Relaxed structures from a DFT study of monolayer HfSe2 on a polar monolayer of CuInP2Se6; √3×√3 on 1×1 cells, rotated by 30°, the polar layer strained to fit

They can include metastable forms, forms that only their symmetry keeps from distorting, and reference structures, such as a clean host or a free molecule. Many lattices were held, and may come from another functional.

A free-standing sheet (1 Hf and 2 Se atoms), relaxed in r2SCAN+rVV10 with the lattice free:
3
Lattice="3.2462 -1.8742 0 3.2462 1.8742 0 0 0 18" pbc="T T F"
Se 0 0 7.441
Hf 2.164 0 9
Se 4.328 0 10.559

A free-standing sheet (1 Cu, 1 In, 2 P and 6 Se atoms), relaxed in r2SCAN+rVV10:
10
Lattice="5.6225 -3.2462 0 5.6225 3.2462 0 0 0 18" pbc="T T F"
Se 5.524 -1.143 7.254
Se 1.871 -0.966 7.254
Se 3.851 2.109 7.254
P 0 0 7.83
In 7.497 0 8.742
P 0 0 10.076
Cu 3.748 0 10.304
Se 7.387 -2.062 10.741
Se 9.337 0.936 10.741
Se 5.766 1.126 10.741

A free-standing sheet (1 Hf and 2 Se atoms), relaxed in rev-vdW-DF2 with the lattice free:
3
Lattice="3.2338 -1.867 0 3.2338 1.867 0 0 0 18" pbc="T T F"
Se 0 0 7.418
Hf 2.156 0 9
Se 4.312 0 10.582

A free-standing sheet (1 Cu, 1 In, 2 P and 6 Se atoms), relaxed in rev-vdW-DF2:
10
Lattice="5.601 -3.2338 0 5.601 3.2338 0 0 0 18" pbc="T T F"
Se 5.432 -1.109 7.238
Se 1.925 -0.916 7.238
Se 3.845 2.024 7.238
P 0 0 7.813
In 7.468 0 8.699
P 0 0 10.082
Cu 3.734 0 10.33
Se 7.363 -2.011 10.76
Se 9.262 0.915 10.76
Se 5.779 1.096 10.76

A free-standing sheet (1 Cu, 3 Hf, 1 In, 2 P and 12 Se atoms), loosely relaxed in rev-vdW-DF2:
19
Lattice="5.601 -3.2338 0 5.601 3.2338 0 0 0 24" pbc="T T F"
Se 5.717 -1.216 6.814
Se 9.397 -0.908 6.814
Se 7.29 2.125 6.814
P 7.468 0 7.389
In 3.734 0 8.261
P 7.468 0 9.662
Cu 0 0 9.975
Se 3.622 -1.998 10.342
Se 5.52 0.902 10.342
Se 2.06 1.096 10.342
Se 3.736 -2.155 14.011
Se 1.867 1.076 14.011
Se 5.599 1.079 14.011
Hf 0 0 15.595
Hf 3.734 0 15.598
Hf 7.468 0 15.587
Se 5.603 -1.077 17.175
Se 9.333 -1.077 17.175
Se 7.468 2.154 17.175

A free-standing sheet (1 Cu, 3 Hf, 1 In, 2 P and 12 Se atoms), loosely relaxed in rev-vdW-DF2:
19
Lattice="5.601 -3.2338 0 5.601 3.2338 0 0 0 24" pbc="T T F"
Se 5.715 -1.213 7.055
Se 9.395 -0.912 7.055
Se 7.294 2.125 7.055
P 7.468 0 7.629
In 3.734 0 8.509
P 7.468 0 9.902
Cu 0 0 10.166
Se 3.631 -2.006 10.578
Se 5.522 0.914 10.578
Se 2.049 1.092 10.578
Se 1.863 -1.076 13.779
Se 5.601 -1.082 13.779
Se 3.738 2.158 13.779
Hf 3.735 -2.156 15.365
Hf 1.867 1.077 15.365
Hf 5.6 1.079 15.365
Se 0 0 16.949
Se 3.734 0 16.946
Se 7.468 0 16.943

A free-standing sheet (1 Cu, 3 Hf, 1 In, 2 P and 12 Se atoms), loosely relaxed in rev-vdW-DF2:
19
Lattice="5.601 -3.2338 0 5.601 3.2338 0 0 0 24" pbc="T T F"
Se 5.718 -1.219 7.066
Se 9.398 -0.906 7.066
Se 7.288 2.125 7.066
P 7.468 0 7.639
In 3.734 0 8.509
P 7.468 0 9.909
Cu 0 0 10.295
Se 3.616 -1.99 10.593
Se 5.516 0.893 10.593
Se 2.07 1.097 10.593
Se 0 0 13.748
Se 3.734 0 13.762
Se 7.468 0 13.759
Hf 1.868 -1.079 15.34
Hf 5.601 -1.076 15.34
Hf 3.732 2.155 15.34
Se 3.735 -2.157 16.922
Se 1.866 1.077 16.922
Se 5.601 1.08 16.922

A free-standing sheet (1 Cu, 3 Hf, 1 In, 2 P and 12 Se atoms), loosely relaxed in rev-vdW-DF2:
19
Lattice="5.601 -3.2338 0 5.601 3.2338 0 0 0 24" pbc="T T F"
Se 5.717 -1.214 7.03
Se 9.395 -0.91 7.03
Se 7.292 2.124 7.03
P 7.468 0 7.606
In 3.734 0 8.473
P 7.468 0 9.878
Cu 0 0 10.261
Se 3.618 -1.992 10.56
Se 5.518 0.896 10.56
Se 2.066 1.097 10.56
Se 0 0 13.789
Se 3.734 0 13.798
Se 7.468 0 13.796
Hf 3.734 -2.155 15.378
Hf 1.868 1.078 15.378
Hf 5.601 1.077 15.378
Se 1.866 -1.078 16.959
Se 5.602 -1.078 16.959
Se 3.734 2.157 16.959

A free-standing sheet (1 Cu, 3 Hf, 1 In, 2 P and 12 Se atoms), loosely relaxed in rev-vdW-DF2:
19
Lattice="5.601 -3.2338 0 5.601 3.2338 0 0 0 24" pbc="T T F"
Se 5.717 -1.216 6.814
Se 9.397 -0.908 6.814
Se 7.29 2.125 6.814
P 7.468 0 7.389
In 3.734 0 8.26
P 7.468 0 9.662
Cu 0 0 9.98
Se 3.622 -1.998 10.342
Se 5.52 0.902 10.342
Se 2.06 1.096 10.342
Se 3.735 -2.156 14.011
Se 1.866 1.077 14.011
Se 5.601 1.079 14.011
Hf 1.867 -1.077 15.593
Hf 5.601 -1.079 15.593
Hf 3.735 2.156 15.593
Se 0 0 17.175
Se 3.734 0 17.174
Se 7.468 0 17.174

A free-standing sheet (1 Cu, 3 Hf, 1 In, 2 P and 12 Se atoms), relaxed in r2SCAN+rVV10:
19
Lattice="5.6225 -3.2462 0 5.6225 3.2462 0 0 0 24" pbc="T T F"
Se 5.729 -1.142 7.095
Se 9.369 -0.96 7.095
Se 7.392 2.102 7.095
P 7.497 0 7.672
In 3.748 0 8.571
P 7.497 0 9.921
Cu 0 0 10.175
Se 3.641 -2.056 10.58
Se 5.583 0.935 10.58
Se 2.021 1.121 10.58
Se 5.623 -1.087 13.788
Se 9.374 -1.079 13.788
Se 7.492 2.166 13.788
Hf 3.748 0 15.342
Hf 7.497 0 15.349
Hf 0 0 15.352
Se 3.746 -2.162 16.906
Se 1.877 1.083 16.906
Se 5.622 1.079 16.906

A free-standing sheet (1 Cu, 3 Hf, 1 In, 2 P and 12 Se atoms), loosely relaxed in rev-vdW-DF2:
19
Lattice="5.601 -3.2338 0 5.601 3.2338 0 0 0 24" pbc="T T F"
Se 3.912 -2.138 6.791
Se 1.794 0.915 6.791
Se 5.497 1.223 6.791
Cu 7.468 0 7.223
P 3.734 0 7.468
In 0 0 8.853
P 3.734 0 9.739
Se 9.166 -1.108 10.317
Se 5.659 -0.916 10.317
Se 7.579 2.024 10.317
Se 1.867 -1.078 14.043
Se 5.601 -1.078 14.043
Se 3.734 2.156 14.043
Hf 3.734 -2.156 15.626
Hf 1.867 1.078 15.626
Hf 5.601 1.078 15.626
Se 0 0 17.207
Se 3.734 0 17.207
Se 7.468 0 17.208

A free-standing sheet (1 Cu, 3 Hf, 1 In, 2 P and 12 Se atoms), loosely relaxed in rev-vdW-DF2:
19
Lattice="5.601 -3.2338 0 5.601 3.2338 0 0 0 24" pbc="T T F"
Se 3.911 -2.138 7.035
Se 1.794 0.915 7.035
Se 5.497 1.223 7.035
Cu 7.468 0 7.469
P 3.734 0 7.711
In 0 0 9.098
P 3.734 0 9.982
Se 9.164 -1.107 10.563
Se 5.662 -0.916 10.563
Se 7.578 2.022 10.563
Se 0 0 13.793
Se 3.734 0 13.807
Se 7.468 0 13.8
Hf 1.864 -1.075 15.385
Hf 5.6 -1.082 15.385
Hf 3.738 2.157 15.385
Se 7.469 -2.154 16.966
Se 5.602 1.076 16.966
Se 9.333 1.078 16.966

A free-standing sheet (1 Cu, 3 Hf, 1 In, 2 P and 12 Se atoms), loosely relaxed in rev-vdW-DF2:
19
Lattice="5.601 -3.2338 0 5.601 3.2338 0 0 0 24" pbc="T T F"
Se 3.912 -2.138 6.792
Se 1.794 0.915 6.792
Se 5.497 1.223 6.792
Cu 7.468 0 7.224
P 3.734 0 7.469
In 0 0 8.853
P 3.734 0 9.74
Se 9.166 -1.108 10.318
Se 5.659 -0.916 10.318
Se 7.579 2.024 10.318
Se 1.866 -1.078 14.043
Se 5.602 -1.078 14.043
Se 3.734 2.157 14.043
Hf 0 0 15.625
Hf 3.734 0 15.624
Hf 7.468 0 15.625
Se 3.734 -2.155 17.207
Se 1.867 1.077 17.207
Se 5.6 1.078 17.207

A free-standing sheet (1 Cu, 3 Hf, 1 In, 2 P and 12 Se atoms), loosely relaxed in rev-vdW-DF2:
19
Lattice="5.601 -3.2338 0 5.601 3.2338 0 0 0 24" pbc="T T F"
Se 3.912 -2.138 7.072
Se 1.794 0.915 7.072
Se 5.497 1.223 7.072
Cu 7.468 0 7.505
P 3.734 0 7.748
In 0 0 9.135
P 3.734 0 10.018
Se 9.161 -1.106 10.597
Se 5.664 -0.914 10.597
Se 7.579 2.019 10.597
Se 0 0 13.752
Se 3.734 0 13.769
Se 7.468 0 13.761
Hf 3.738 -2.156 15.344
Hf 1.864 1.074 15.344
Hf 5.599 1.082 15.344
Se 5.603 -1.076 16.927
Se 9.333 -1.077 16.927
Se 7.469 2.153 16.927

A free-standing sheet (1 Cu, 3 Hf, 1 In, 2 P and 12 Se atoms), loosely relaxed in rev-vdW-DF2:
19
Lattice="5.601 -3.2338 0 5.601 3.2338 0 0 0 24" pbc="T T F"
Se 3.911 -2.137 7.055
Se 1.795 0.916 7.055
Se 5.497 1.222 7.055
Cu 7.468 0 7.49
P 3.734 0 7.733
In 0 0 9.116
P 3.734 0 10.006
Se 9.164 -1.104 10.582
Se 5.664 -0.917 10.582
Se 7.576 2.021 10.582
Se 7.466 -2.156 13.779
Se 5.602 1.08 13.779
Se 9.337 1.076 13.779
Hf 5.602 -1.078 15.365
Hf 9.334 -1.077 15.365
Hf 7.468 2.155 15.365
Se 0 0 16.946
Se 3.734 0 16.943
Se 7.468 0 16.948

A free-standing sheet (1 Cu, 3 Hf, 1 In, 2 P and 12 Se atoms), relaxed in r2SCAN+rVV10:
19
Lattice="5.6225 -3.2462 0 5.6225 3.2462 0 0 0 24" pbc="T T F"
Se 3.891 -2.12 7.103
Se 1.841 0.937 7.103
Se 5.513 1.183 7.103
Cu 7.497 0 7.547
P 3.748 0 7.766
In 0 0 9.103
P 3.748 0 10.016
Se 9.261 -1.138 10.585
Se 5.629 -0.959 10.585
Se 7.6 2.097 10.585
Se 7.495 -2.164 13.783
Se 5.623 1.084 13.783
Se 9.372 1.081 13.783
Hf 0 0 15.343
Hf 3.748 0 15.344
Hf 7.497 0 15.341
Se 1.875 -1.082 16.901
Se 5.622 -1.082 16.901
Se 3.748 2.164 16.901

A free-standing sheet (1 Cu, 3 Hf, 1 In, 2 P and 12 Se atoms), relaxed in rev-vdW-DF2:
19
Lattice="5.601 -3.2338 0 5.601 3.2338 0 0 0 24" pbc="T T F"
Se 5.715 -1.212 7.096
Se 9.394 -0.913 7.096
Se 7.295 2.124 7.096
P 7.468 0 7.673
In 3.734 0 8.549
P 7.468 0 9.946
Cu 0 0 10.192
Se 3.634 -2.007 10.618
Se 5.522 0.917 10.618
Se 2.045 1.09 10.618
Se 5.603 -1.082 13.736
Se 9.338 -1.074 13.736
Se 7.463 2.156 13.736
Hf 0 0 15.324
Hf 3.734 0 15.313
Hf 7.468 0 15.324
Se 3.733 -2.153 16.902
Se 1.87 1.078 16.902
Se 5.599 1.075 16.902

A free-standing sheet (1 Cu, 3 Hf, 1 In, 2 P and 12 Se atoms), relaxed in rev-vdW-DF2:
19
Lattice="5.601 -3.2338 0 5.601 3.2338 0 0 0 24" pbc="T T F"
Se 3.911 -2.138 7.109
Se 1.794 0.915 7.109
Se 5.497 1.222 7.109
Cu 7.468 0 7.546
P 3.734 0 7.785
In 0 0 9.172
P 3.734 0 10.058
Se 9.157 -1.102 10.631
Se 5.669 -0.911 10.631
Se 7.578 2.014 10.631
Se 3.737 -2.156 13.721
Se 1.865 1.075 13.721
Se 5.6 1.081 13.721
Hf 0 0 15.307
Hf 3.734 0 15.311
Hf 7.468 0 15.299
Se 5.602 -1.077 16.888
Se 9.334 -1.077 16.888
Se 7.468 2.154 16.888

A free-standing sheet (1 Hf and 2 Se atoms), relaxed in optB86b-vdW with the lattice free:
3
Lattice="3.229 -1.8642 0 3.229 1.8642 0 0 0 18" pbc="T T F"
Se 0 0 7.416
Hf 2.153 0 9
Se 4.305 0 10.584

A free-standing sheet (1 Cu, 1 In, 2 P and 6 Se atoms), relaxed in optB86b-vdW:
10
Lattice="5.5927 -3.229 0 5.5927 3.229 0 0 0 18" pbc="T T F"
Se 5.421 -1.103 7.241
Se 1.926 -0.914 7.241
Se 3.838 2.018 7.241
P 0 0 7.814
In 7.457 0 8.704
P 0 0 10.081
Cu 3.728 0 10.298
Se 7.356 -2.009 10.758
Se 9.248 0.917 10.758
Se 5.768 1.092 10.758

A free-standing sheet (1 Cu, 3 Hf, 1 In, 2 P and 12 Se atoms), relaxed in optB86b-vdW:
19
Lattice="5.5927 -3.229 0 5.5927 3.229 0 0 0 24" pbc="T T F"
Se 5.704 -1.213 7.097
Se 9.384 -0.911 7.097
Se 7.283 2.125 7.097
P 7.457 0 7.671
In 3.728 0 8.552
P 7.457 0 9.943
Cu 0 0 10.16
Se 3.632 -2.005 10.614
Se 5.513 0.919 10.614
Se 2.04 1.086 10.614
Se 5.595 -1.081 13.73
Se 9.324 -1.072 13.73
Se 7.452 2.153 13.73
Hf 0 0 15.32
Hf 3.728 0 15.309
Hf 7.457 0 15.32
Se 3.727 -2.15 16.9
Se 1.868 1.076 16.9
Se 5.591 1.074 16.9

A free-standing sheet (1 Cu, 3 Hf, 1 In, 2 P and 12 Se atoms), relaxed in optB86b-vdW:
19
Lattice="5.5927 -3.229 0 5.5927 3.229 0 0 0 24" pbc="T T F"
Se 3.902 -2.136 7.107
Se 1.791 0.918 7.107
Se 5.492 1.219 7.107
Cu 7.457 0 7.576
P 3.728 0 7.783
In 0 0 9.162
P 3.728 0 10.054
Se 9.143 -1.097 10.624
Se 5.664 -0.911 10.624
Se 7.564 2.008 10.624
Se 3.732 -2.153 13.718
Se 1.862 1.074 13.718
Se 5.591 1.079 13.718
Hf 0 0 15.306
Hf 3.728 0 15.31
Hf 7.457 0 15.298
Se 5.594 -1.075 16.889
Se 9.32 -1.076 16.889
Se 7.457 2.151 16.889
